Relaxed structures: F-43m NdPdBi(100) on Fm-3m PbSe(100)

4 cells of NdPdBi(100) on 5 of PbSe(100), with [01-1] along [01-3]; the film is strained by +1.1% and +1.1% in the plane and −0.6% along its normal. The learned potential PET-MAD placed the film on the substrate, for up to three pairs of terminations. DFT then relaxed up to 6 Å on each side of the interface, with the rest of the substrate held and the rest of the film rigid, and the same atoms of each slab alone.

The interface (28 Bi, 28 Nd, 40 Pb, 28 Pd and 40 Se atoms), relaxed in r2SCAN+rVV10:
164
Lattice="4.3452 8.6904 0 -8.6904 4.3452 0 0 0 60.48" pbc="T T F"
Se -4.348 4.338 7.034
Se -0.002 4.338 7.034
Se -4.348 8.683 7.034
Se -0.003 8.683 7.034
Se -4.348 13.028 7.034
Pb -2.178 2.171 7.054
Pb -6.523 6.516 7.054
Pb -2.178 6.516 7.054
Pb 2.167 6.516 7.054
Pb -2.178 10.861 7.054
Se -2.177 2.169 9.939
Pb -4.349 4.345 9.931
Pb -0.003 4.345 9.931
Se -6.522 6.514 9.939
Se -2.177 6.514 9.939
Se 2.168 6.514 9.939
Pb -4.349 8.69 9.931
Pb -0.003 8.69 9.931
Pb 4.342 8.69 9.931
Se -2.177 10.859 9.939
Se 0 0 13.14
Pb -2.173 2.173 13.14
Se -4.345 4.345 13.14
Se 0 4.345 13.14
Pb -6.518 6.518 13.14
Pb -2.173 6.518 13.14
Pb 2.173 6.518 13.14
Se -4.345 8.69 13.14
Se 0 8.69 13.14
Pb -2.173 10.863 13.14
Pb 0 0 16.213
Se -2.173 2.173 16.213
Pb -4.345 4.345 16.213
Pb 0 4.345 16.213
Se -6.518 6.518 16.213
Se -2.173 6.518 16.213
Se 2.173 6.518 16.213
Pb -4.345 8.69 16.213
Pb 0 8.69 16.213
Se -2.173 10.863 16.213
Se 0 0 19.285
Pb -2.173 2.173 19.285
Se -4.345 4.345 19.285
Se 0 4.345 19.285
Pb -6.518 6.518 19.285
Pb -2.173 6.518 19.285
Pb 2.173 6.518 19.285
Se -4.345 8.69 19.285
Se 0 8.69 19.285
Pb -2.173 10.863 19.285
Pb 0 0 22.358
Se -2.173 2.173 22.358
Pb -4.345 4.345 22.358
Pb 0 4.345 22.358
Se -6.518 6.518 22.358
Se -2.173 6.518 22.358
Se 2.173 6.518 22.358
Pb -4.345 8.69 22.358
Pb 0 8.69 22.358
Se -2.173 10.863 22.358
Se -0.042 4.352 25.354
Pb -6.582 6.521 25.44
Pb 2.123 6.48 25.434
Pb -2.155 6.555 25.435
Se 0.012 8.681 25.356
Pb -2.139 10.858 25.439
Se -4.361 8.69 25.521
Pb -2.188 2.17 25.555
Se -4.341 4.403 25.605
Se 4.31 8.63 25.6
Se -6.599 6.502 28.361
Se -2.134 10.885 28.358
Se -2.189 2.173 28.52
Pb -0.268 4.397 28.464
Pb -4.377 4.533 28.535
Pb -4.369 8.694 28.466
Pb 0.221 8.654 28.472
Pb -4.353 12.856 28.532
Se 2.169 6.384 28.688
Se -2.214 6.661 28.69
Pd 1.124 3.195 30.522
Pd -1.183 9.864 30.525
Nd 2.179 5.592 31.751
Nd -2.242 7.468 31.752
Nd -0.075 1.062 31.947
Bi -1.099 4.337 31.904
Bi -5.378 6.468 31.935
Bi 1.035 8.722 31.908
Bi -3.375 10.94 31.933
Nd -4.338 3.31 31.951
Pd -0.033 6.53 33.523
Pd -2.205 2.186 33.614
Pd -6.552 4.359 33.635
Pd -4.378 8.705 33.552
Bi 2.139 5.447 35.209
Bi -2.206 7.616 35.209
Bi -0.036 1.093 35.268
Bi -4.377 3.28 35.269
Nd -1.099 4.373 35.266
Nd -5.453 6.553 35.269
Nd 1.032 8.69 35.267
Nd -3.305 10.857 35.268
Pd 1.052 3.273 36.934
Pd -3.293 5.446 36.934
Pd 3.225 7.618 36.934
Pd -1.12 9.791 36.934
Nd -0.034 1.1 38.622
Nd -4.379 3.273 38.622
Bi -1.12 4.359 38.622
Nd 2.139 5.446 38.622
Bi -5.465 6.532 38.622
Nd -2.206 7.618 38.622
Bi 1.052 8.704 38.622
Bi -3.293 10.877 38.622
Pd -2.206 2.187 40.31
Pd -6.552 4.359 40.31
Pd -0.034 6.532 40.31
Pd -4.379 8.704 40.31
Bi -0.034 1.1 41.998
Bi -4.379 3.273 41.998
Nd -1.12 4.359 41.998
Bi 2.139 5.446 41.998
Nd -5.465 6.532 41.998
Bi -2.206 7.618 41.998
Nd 1.052 8.704 41.998
Nd -3.293 10.877 41.998
Pd 1.052 3.273 43.686
Pd -3.293 5.446 43.686
Pd 3.225 7.618 43.686
Pd -1.12 9.791 43.686
Nd -0.034 1.1 45.375
Nd -4.379 3.273 45.375
Bi -1.12 4.359 45.375
Nd 2.139 5.446 45.375
Bi -5.465 6.532 45.375
Nd -2.206 7.618 45.375
Bi 1.052 8.704 45.375
Bi -3.293 10.877 45.375
Pd -2.206 2.187 47.063
Pd -6.552 4.359 47.063
Pd -0.034 6.532 47.063
Pd -4.379 8.704 47.063
Bi -0.036 1.103 48.771
Bi -4.384 3.278 48.771
Nd -1.121 4.359 48.791
Bi 2.134 5.451 48.771
Nd -5.467 6.535 48.792
Bi -2.208 7.62 48.771
Nd 1.051 8.708 48.792
Nd -3.293 10.877 48.791
Pd 1.055 3.274 50.455
Pd -3.29 5.44 50.455
Pd 3.228 7.612 50.455
Pd -1.117 9.792 50.455
Nd 0.021 1.078 52.166
Nd -4.429 3.302 52.169
Bi -1.094 4.424 52.214
Nd 2.089 5.475 52.169
Bi -5.5 6.472 52.207
Nd -2.152 7.596 52.166
Bi 1.018 8.645 52.207
Bi -3.267 10.942 52.214
Pd -2.198 2.176 53.37
Pd -4.37 8.694 53.37

The strained slab of F-43m NdPdBi(100) alone (28 Bi, 28 Nd and 28 Pd atoms), relaxed in r2SCAN+rVV10:
84
Lattice="4.3452 8.6904 0 -8.6904 4.3452 0 0 0 35.84" pbc="T T F"
Pd 1.044 3.273 6.664
Pd -1.129 9.791 6.664
Bi -1.208 4.399 7.758
Bi -5.395 6.492 7.758
Bi 1.123 8.665 7.758
Bi -3.381 10.916 7.758
Nd -0.075 1.035 7.87
Nd -4.355 3.338 7.87
Nd 2.163 5.51 7.87
Nd -2.248 7.553 7.87
Pd -2.215 2.186 9.522
Pd -6.56 4.359 9.522
Pd -0.042 6.531 9.522
Pd -4.388 8.704 9.522
Bi -0.045 1.095 11.185
Bi -4.385 3.276 11.185
Nd -1.121 4.355 11.169
Bi 2.132 5.449 11.185
Nd -5.481 6.534 11.169
Bi -2.217 7.612 11.185
Nd 1.037 8.707 11.169
Nd -3.294 10.872 11.169
Pd 1.044 3.271 12.856
Pd -3.301 5.444 12.856
Pd 3.217 7.616 12.856
Pd -1.129 9.789 12.856
Nd -0.042 1.098 14.545
Nd -4.387 3.271 14.545
Bi -1.128 4.357 14.545
Nd 2.13 5.444 14.545
Bi -5.474 6.53 14.545
Nd -2.215 7.616 14.545
Bi 1.044 8.703 14.545
Bi -3.301 10.875 14.545
Pd -2.215 2.185 16.233
Pd -6.56 4.357 16.233
Pd -0.042 6.53 16.233
Pd -4.387 8.703 16.233
Bi -0.042 1.098 17.921
Bi -4.387 3.271 17.921
Nd -1.128 4.357 17.921
Bi 2.13 5.444 17.921
Nd -5.474 6.53 17.921
Bi -2.215 7.616 17.921
Nd 1.044 8.703 17.921
Nd -3.301 10.875 17.921
Pd 1.044 3.271 19.609
Pd -3.301 5.444 19.609
Pd 3.217 7.616 19.609
Pd -1.129 9.789 19.609
Nd -0.042 1.098 21.297
Nd -4.387 3.271 21.297
Bi -1.128 4.357 21.297
Nd 2.13 5.444 21.297
Bi -5.474 6.53 21.297
Nd -2.215 7.616 21.297
Bi 1.044 8.703 21.297
Bi -3.301 10.875 21.297
Pd -2.215 2.185 22.985
Pd -6.56 4.357 22.985
Pd -0.042 6.53 22.985
Pd -4.387 8.703 22.985
Bi -0.044 1.101 24.694
Bi -4.392 3.276 24.693
Nd -1.129 4.357 24.714
Bi 2.126 5.449 24.693
Nd -5.475 6.533 24.714
Bi -2.217 7.618 24.694
Nd 1.043 8.706 24.714
Nd -3.302 10.875 24.714
Pd 1.047 3.272 26.378
Pd -3.298 5.438 26.378
Pd 3.22 7.61 26.378
Pd -1.126 9.79 26.378
Nd 0.012 1.076 28.089
Nd -4.437 3.3 28.092
Bi -1.103 4.422 28.136
Nd 2.081 5.473 28.092
Bi -5.508 6.47 28.13
Nd -2.16 7.594 28.089
Bi 1.009 8.643 28.13
Bi -3.275 10.94 28.136
Pd -2.206 2.174 29.293
Pd -4.379 8.692 29.293
